Relaxed structures from a DFT study of RuCp2 adsorbed on α-cristobalite SiO2(101) with 4.9 F per nm²

They can include metastable forms and reference structures, such as a clean host or a free molecule. Learned potentials proposed many of the starting structures, and made any amorphous part.

A slab (C10F8H18O56RuSi32), relaxed in r2SCAN+rVV10 with the first 40 atoms held:
125
Lattice="12.8567 0 0 -2.0524 12.6918 0 0 0 29" pbc="T T F"
H 7.08 2.814 5
H 3.353 5.987 5
H -0.375 9.16 5
H 8.755 12.333 5
H 1.73 0.184 5.474
H 10.859 3.357 5.474
H 7.132 6.53 5.474
H 3.405 9.703 5.474
O 5.86 1.102 6.332
O 2.133 4.275 6.332
O 11.262 7.448 6.332
O 7.535 10.621 6.332
Si 6.589 2.542 6.355
Si 2.862 5.715 6.355
Si -0.866 8.888 6.355
Si 8.264 12.061 6.355
Si 2.254 0.294 6.843
O 9.267 0.518 6.773
Si 11.383 3.467 6.843
O 5.539 3.691 6.773
Si 7.656 6.64 6.843
O 1.812 6.864 6.773
Si 3.929 9.813 6.843
O 10.941 10.037 6.773
O 0 2.816 6.898
O 9.129 5.989 6.898
O 5.402 9.162 6.898
O 1.675 12.335 6.898
Si 5.232 0.017 7.345
O 2.383 1.84 7.29
Si 1.505 3.19 7.345
O 11.512 5.013 7.29
Si 10.634 6.363 7.345
O 7.785 8.186 7.29
Si 6.907 9.536 7.345
O 4.058 11.358 7.29
O 7.806 2.577 7.414
O 4.078 5.75 7.414
O 0.351 8.923 7.414
O 9.48 12.096 7.414
Si 9.104 1.719 7.845
Si 5.376 4.891 7.845
Si 1.649 8.064 7.845
Si 10.778 11.238 7.847
O 10.408 2.674 7.866
O 6.68 5.846 7.866
O 2.953 9.019 7.866
O -0.773 12.191 7.865
O 5.261 0.641 8.836
O 1.54 3.827 8.83
O 10.667 6.989 8.834
O 6.938 10.161 8.836
O 8.902 1.13 9.332
O 5.17 4.297 9.33
O 1.444 7.469 9.329
O 10.573 10.652 9.335
Si 4.709 0.355 10.324
O 0.263 2.072 10.268
Si 0.98 3.519 10.312
O 9.364 5.26 10.296
Si 10.106 6.695 10.317
O 5.638 8.436 10.303
Si 6.382 9.871 10.322
O 1.922 11.607 10.317
O 3.66 1.506 10.741
O -0.078 4.661 10.737
O 9.054 7.844 10.729
O 5.336 11.023 10.744
Si 9.513 1.278 10.823
Si 5.775 4.441 10.822
Si 2.046 7.609 10.823
Si -1.679 10.791 10.829
O 10.989 0.635 10.881
O 7.246 3.782 10.889
O 3.52 6.955 10.891
O -0.205 10.136 10.891
O 5.919 5.993 11.247
Si 12.499 1 11.306
O 9.642 2.827 11.259
Si 8.753 4.162 11.305
Si 5.029 7.33 11.302
O 2.185 9.159 11.254
Si 1.304 10.502 11.312
O -1.545 12.337 11.274
O 5.924 0.394 11.385
O 2.188 3.56 11.382
O 11.315 6.723 11.384
O 7.592 9.896 11.389
O 8.529 0.487 11.822
Si 3.493 2.716 11.798
O 4.792 3.663 11.83
Si -0.236 5.873 11.794
O 1.065 6.819 11.823
Si 8.898 9.046 11.797
O 10.203 9.983 11.824
Si 5.176 12.237 11.797
F 12.576 1.654 12.73
F 8.787 4.755 12.761
F 5.072 7.913 12.763
F 1.342 11.076 12.775
H 8.424 11.759 12.995
F 3.292 2.134 13.238
F -0.439 5.296 13.236
F 8.698 8.443 13.229
F 4.967 11.658 13.239
C 8.754 12.121 13.955
H 9.328 1.057 14.4
H 10.54 10.843 14.416
H 6.266 9.373 14.569
C 10.192 0.485 14.701
C 9.87 11.637 14.709
C 6.59 9.725 15.536
Ru 8.034 11.325 15.836
C 10.927 0.649 15.914
C 9.94 12.391 15.919
H 8.359 8.429 15.979
H 5.12 11.348 15.995
C 7.697 9.222 16.286
C 5.98 10.77 16.295
H 10.716 1.369 16.689
H 10.675 12.268 16.699
C 7.771 9.957 17.509
C 6.71 10.914 17.514
H 8.499 9.813 18.293
H 6.495 11.619 18.302

A slab (C10F8H18O56RuSi32), relaxed in r2SCAN+rVV10 with the first 40 atoms held:
125
Lattice="12.8567 0 0 -2.0524 12.6918 0 0 0 29" pbc="T T F"
H 7.08 2.814 5
H 3.353 5.987 5
H -0.375 9.16 5
H 8.755 12.333 5
H 1.73 0.184 5.474
H 10.859 3.357 5.474
H 7.132 6.53 5.474
H 3.405 9.703 5.474
O 5.86 1.102 6.332
O 2.133 4.275 6.332
O 11.262 7.448 6.332
O 7.535 10.621 6.332
Si 6.589 2.542 6.355
Si 2.862 5.715 6.355
Si -0.866 8.888 6.355
Si 8.264 12.061 6.355
Si 2.254 0.294 6.843
O 9.267 0.518 6.773
Si 11.383 3.467 6.843
O 5.539 3.691 6.773
Si 7.656 6.64 6.843
O 1.812 6.864 6.773
Si 3.929 9.813 6.843
O 10.941 10.037 6.773
O 0 2.816 6.898
O 9.129 5.989 6.898
O 5.402 9.162 6.898
O 1.675 12.335 6.898
Si 5.232 0.017 7.345
O 2.383 1.84 7.29
Si 1.505 3.19 7.345
O 11.512 5.013 7.29
Si 10.634 6.363 7.345
O 7.785 8.186 7.29
Si 6.907 9.536 7.345
O 4.058 11.358 7.29
O 7.806 2.577 7.414
O 4.078 5.75 7.414
O 0.351 8.923 7.414
O 9.48 12.096 7.414
Si 9.104 1.718 7.845
Si 5.376 4.892 7.845
Si 1.65 8.065 7.846
Si 10.778 11.237 7.845
O 10.408 2.673 7.866
O 6.681 5.846 7.866
O 2.953 9.019 7.866
O -0.775 12.191 7.866
O 5.266 0.646 8.833
O 1.533 3.813 8.837
O 10.662 6.992 8.833
O 6.943 10.169 8.832
O 8.9 1.123 9.33
O 5.169 4.304 9.33
O 1.452 7.475 9.335
O 10.57 10.642 9.329
Si 4.7 0.35 10.315
O 0.237 2.096 10.319
Si 0.988 3.528 10.328
O 9.396 5.257 10.318
Si 10.116 6.703 10.323
O 5.665 8.413 10.271
Si 6.382 9.863 10.312
O 1.906 11.605 10.281
O 3.645 1.493 10.732
O -0.055 4.686 10.748
O 9.059 7.846 10.743
O 5.322 11.001 10.735
Si 9.503 1.259 10.825
Si 5.782 4.428 10.821
Si 2.058 7.625 10.828
Si -1.681 10.787 10.821
O 10.977 0.605 10.891
O 7.263 3.789 10.865
O 3.532 6.975 10.898
O -0.211 10.125 10.885
O -1.535 12.338 11.246
Si 12.484 0.983 11.311
O 9.644 2.808 11.261
Si 8.765 4.152 11.306
O 5.909 5.977 11.271
Si 5.049 7.334 11.299
O 2.192 9.178 11.252
Si 1.296 10.512 11.294
O 5.908 0.368 11.383
O 2.204 3.557 11.387
O 11.335 6.754 11.378
O 7.588 9.9 11.385
O 8.518 0.466 11.82
Si 3.502 2.696 11.806
O 4.824 3.609 11.815
Si -0.223 5.901 11.797
O 1.079 6.841 11.835
Si 8.896 9.058 11.798
O 10.194 10.006 11.828
Si 5.163 12.214 11.792
F 5.127 7.964 12.737
F 1.334 11.108 12.748
F 12.518 1.555 12.775
F 8.785 4.732 12.768
H 3.176 5.528 13.036
F 3.294 2.09 13.232
F -0.452 5.324 13.237
F 8.693 8.479 13.239
F 4.964 11.627 13.231
H 2.694 9.017 13.843
C 3.346 5.301 14.077
H 5.526 5.757 14.372
H 1.322 4.625 14.764
C 4.584 5.423 14.783
C 2.697 8.753 14.888
C 2.355 4.828 14.994
H 0.571 8.161 15.285
H 4.826 9.117 15.471
Ru 3.11 6.76 15.659
C 1.576 8.305 15.652
C 3.83 8.814 15.755
C 4.355 5.032 16.137
C 2.981 4.665 16.266
H 5.093 5.015 16.924
C 2.017 8.089 16.994
C 3.41 8.404 17.057
H 2.499 4.32 17.167
H 1.405 7.752 17.816
H 4.034 8.345 17.935

A slab (C10F8H18O56RuSi32), relaxed in r2SCAN+rVV10 with the first 40 atoms held:
125
Lattice="12.8567 0 0 -2.0524 12.6918 0 0 0 29" pbc="T T F"
H 7.08 2.814 5
H 3.353 5.987 5
H -0.375 9.16 5
H 8.755 12.333 5
H 1.73 0.184 5.474
H 10.859 3.357 5.474
H 7.132 6.53 5.474
H 3.405 9.703 5.474
O 5.86 1.102 6.332
O 2.133 4.275 6.332
O 11.262 7.448 6.332
O 7.535 10.621 6.332
Si 6.589 2.542 6.355
Si 2.862 5.715 6.355
Si -0.866 8.888 6.355
Si 8.264 12.061 6.355
Si 2.254 0.294 6.843
O 9.267 0.518 6.773
Si 11.383 3.467 6.843
O 5.539 3.691 6.773
Si 7.656 6.64 6.843
O 1.812 6.864 6.773
Si 3.929 9.813 6.843
O 10.941 10.037 6.773
O 0 2.816 6.898
O 9.129 5.989 6.898
O 5.402 9.162 6.898
O 1.675 12.335 6.898
Si 5.232 0.017 7.345
O 2.383 1.84 7.29
Si 1.505 3.19 7.345
O 11.512 5.013 7.29
Si 10.634 6.363 7.345
O 7.785 8.186 7.29
Si 6.907 9.536 7.345
O 4.058 11.358 7.29
O 7.806 2.577 7.414
O 4.078 5.75 7.414
O 0.351 8.923 7.414
O 9.48 12.096 7.414
Si 9.104 1.719 7.845
Si 5.376 4.891 7.845
Si 1.649 8.064 7.845
Si 10.778 11.238 7.846
O 10.408 2.673 7.866
O 6.68 5.846 7.866
O 2.953 9.019 7.866
O -0.774 12.192 7.865
O 5.263 0.643 8.835
O 1.538 3.819 8.834
O 10.67 6.993 8.832
O 6.936 10.159 8.837
O 8.899 1.129 9.331
O 5.171 4.297 9.33
O 1.445 7.469 9.329
O 10.573 10.653 9.333
Si 4.709 0.354 10.322
O 0.255 2.069 10.281
Si 0.977 3.516 10.316
O 9.363 5.255 10.273
Si 10.1 6.694 10.311
O 5.633 8.437 10.307
Si 6.383 9.87 10.326
O 1.928 11.604 10.309
O 3.656 1.502 10.739
O -0.08 4.659 10.737
O 9.044 7.838 10.724
O 5.339 11.025 10.748
Si 9.505 1.276 10.823
Si 5.774 4.442 10.824
Si 2.045 7.608 10.825
Si -1.679 10.778 10.829
O 10.977 0.62 10.889
O 7.245 3.783 10.893
O 3.517 6.952 10.897
O -0.2 10.137 10.881
O 5.916 5.993 11.25
Si 12.488 0.988 11.302
O 9.643 2.826 11.254
Si 8.756 4.167 11.293
Si 5.027 7.331 11.309
O 2.186 9.158 11.258
Si 1.307 10.502 11.307
O -1.556 12.325 11.282
O 5.921 0.394 11.386
O 2.184 3.553 11.387
O 11.305 6.714 11.384
O 7.595 9.894 11.392
O 8.524 0.491 11.826
Si 3.493 2.711 11.797
O 4.791 3.659 11.828
Si -0.242 5.871 11.793
O 1.057 6.819 11.821
Si 8.897 9.036 11.802
O 10.212 9.958 11.816
Si 5.173 12.238 11.8
F 12.54 1.618 12.742
F 8.806 4.772 12.743
F 5.068 7.914 12.768
F 1.342 11.086 12.766
H 8.575 11.847 13.08
F 3.292 2.127 13.237
F -0.439 5.287 13.233
F 8.694 8.418 13.224
F 4.959 11.66 13.241
H 9.078 2.291 13.891
C 8.734 11.633 14.126
H 10.783 12.46 14.524
H 6.83 10.604 14.715
C 9.274 2.11 14.935
C 9.899 11.96 14.889
C 7.802 10.981 14.993
H 11.318 2.98 15.217
H 7.409 1.078 15.628
C 10.461 2.477 15.639
Ru 10.224 0.31 15.706
C 8.388 1.471 15.855
C 9.682 11.515 16.228
C 8.39 10.911 16.291
C 10.309 2.063 16.998
H 10.376 11.617 17.048
C 9.029 1.443 17.132
H 7.937 10.474 17.167
H 11.033 2.2 17.786
H 8.617 1.029 18.039

A slab (C10F8H18O56RuSi32), relaxed in r2SCAN+rVV10 with the first 40 atoms held:
125
Lattice="12.8567 0 0 -2.0524 12.6918 0 0 0 29" pbc="T T F"
H 7.08 2.814 5
H 3.353 5.987 5
H -0.375 9.16 5
H 8.755 12.333 5
H 1.73 0.184 5.474
H 10.859 3.357 5.474
H 7.132 6.53 5.474
H 3.405 9.703 5.474
O 5.86 1.102 6.332
O 2.133 4.275 6.332
O 11.262 7.448 6.332
O 7.535 10.621 6.332
Si 6.589 2.542 6.355
Si 2.862 5.715 6.355
Si -0.866 8.888 6.355
Si 8.264 12.061 6.355
Si 2.254 0.294 6.843
O 9.267 0.518 6.773
Si 11.383 3.467 6.843
O 5.539 3.691 6.773
Si 7.656 6.64 6.843
O 1.812 6.864 6.773
Si 3.929 9.813 6.843
O 10.941 10.037 6.773
O 0 2.816 6.898
O 9.129 5.989 6.898
O 5.402 9.162 6.898
O 1.675 12.335 6.898
Si 5.232 0.017 7.345
O 2.383 1.84 7.29
Si 1.505 3.19 7.345
O 11.512 5.013 7.29
Si 10.634 6.363 7.345
O 7.785 8.186 7.29
Si 6.907 9.536 7.345
O 4.058 11.358 7.29
O 7.806 2.577 7.414
O 4.078 5.75 7.414
O 0.351 8.923 7.414
O 9.48 12.096 7.414
Si 9.104 1.718 7.844
Si 5.377 4.892 7.845
Si 1.651 8.066 7.844
Si 10.778 11.238 7.845
O 10.408 2.673 7.866
O 6.68 5.847 7.865
O 2.953 9.021 7.864
O -0.775 12.192 7.865
O 5.263 0.644 8.834
O 1.532 3.813 8.837
O 10.664 6.996 8.832
O 6.933 10.163 8.835
O 8.9 1.121 9.328
O 5.177 4.297 9.329
O 1.459 7.473 9.33
O 10.573 10.643 9.329
Si 4.686 0.378 10.316
O 0.206 2.122 10.323
Si 0.963 3.551 10.324
O 9.327 5.288 10.278
Si 10.081 6.718 10.31
O 5.591 8.464 10.297
Si 6.354 9.89 10.315
O 1.872 11.644 10.307
O 3.649 1.547 10.709
O -0.068 4.724 10.723
O 9.04 7.884 10.71
O 5.322 11.063 10.716
Si 9.495 1.285 10.822
Si 5.768 4.46 10.826
Si 2.033 7.644 10.832
Si -1.693 10.801 10.825
O 10.961 0.619 10.913
O 7.237 3.8 10.927
O -0.224 10.139 10.913
O 3.497 6.973 10.953
O 9.645 2.843 11.22
O 5.908 6.018 11.229
O 2.19 9.202 11.23
O -1.544 12.357 11.234
Si 12.472 1 11.316
Si 8.756 4.179 11.298
Si 5.018 7.354 11.318
Si 1.286 10.528 11.31
O 5.888 0.404 11.393
O 2.169 3.577 11.397
O 11.271 6.738 11.395
O 7.555 9.913 11.393
O 8.496 0.525 11.829
Si 3.484 2.735 11.792
O 4.777 3.687 11.828
Si -0.26 5.917 11.798
O 1.009 6.903 11.822
Si 8.873 9.076 11.787
O 10.164 10.034 11.827
Si 5.153 12.258 11.789
F 12.526 1.562 12.783
F 8.843 4.766 12.753
F 5.118 7.948 12.769
F 1.34 11.1 12.773
F 3.292 2.114 13.218
F -0.453 5.311 13.226
H 2.832 5.496 13.151
F 8.677 8.472 13.219
F 4.959 11.657 13.223
H 6.41 5.045 13.721
C 2.7 5.656 14.209
H 3.12 7.848 14.451
C 6.22 5.071 14.781
C 2.843 6.904 14.894
H 2.132 3.622 14.96
C 2.325 4.663 15.166
H 5.684 2.949 15.264
H 6.598 7.218 15.287
C 5.845 3.962 15.599
C 6.327 6.226 15.614
Ru 4.281 5.472 15.682
C 2.564 6.678 16.276
C 2.244 5.296 16.443
C 5.72 4.433 16.943
C 6.017 5.831 16.951
H 2.587 7.423 17.056
H 1.982 4.814 17.372
H 5.452 3.837 17.801
H 6.011 6.475 17.817
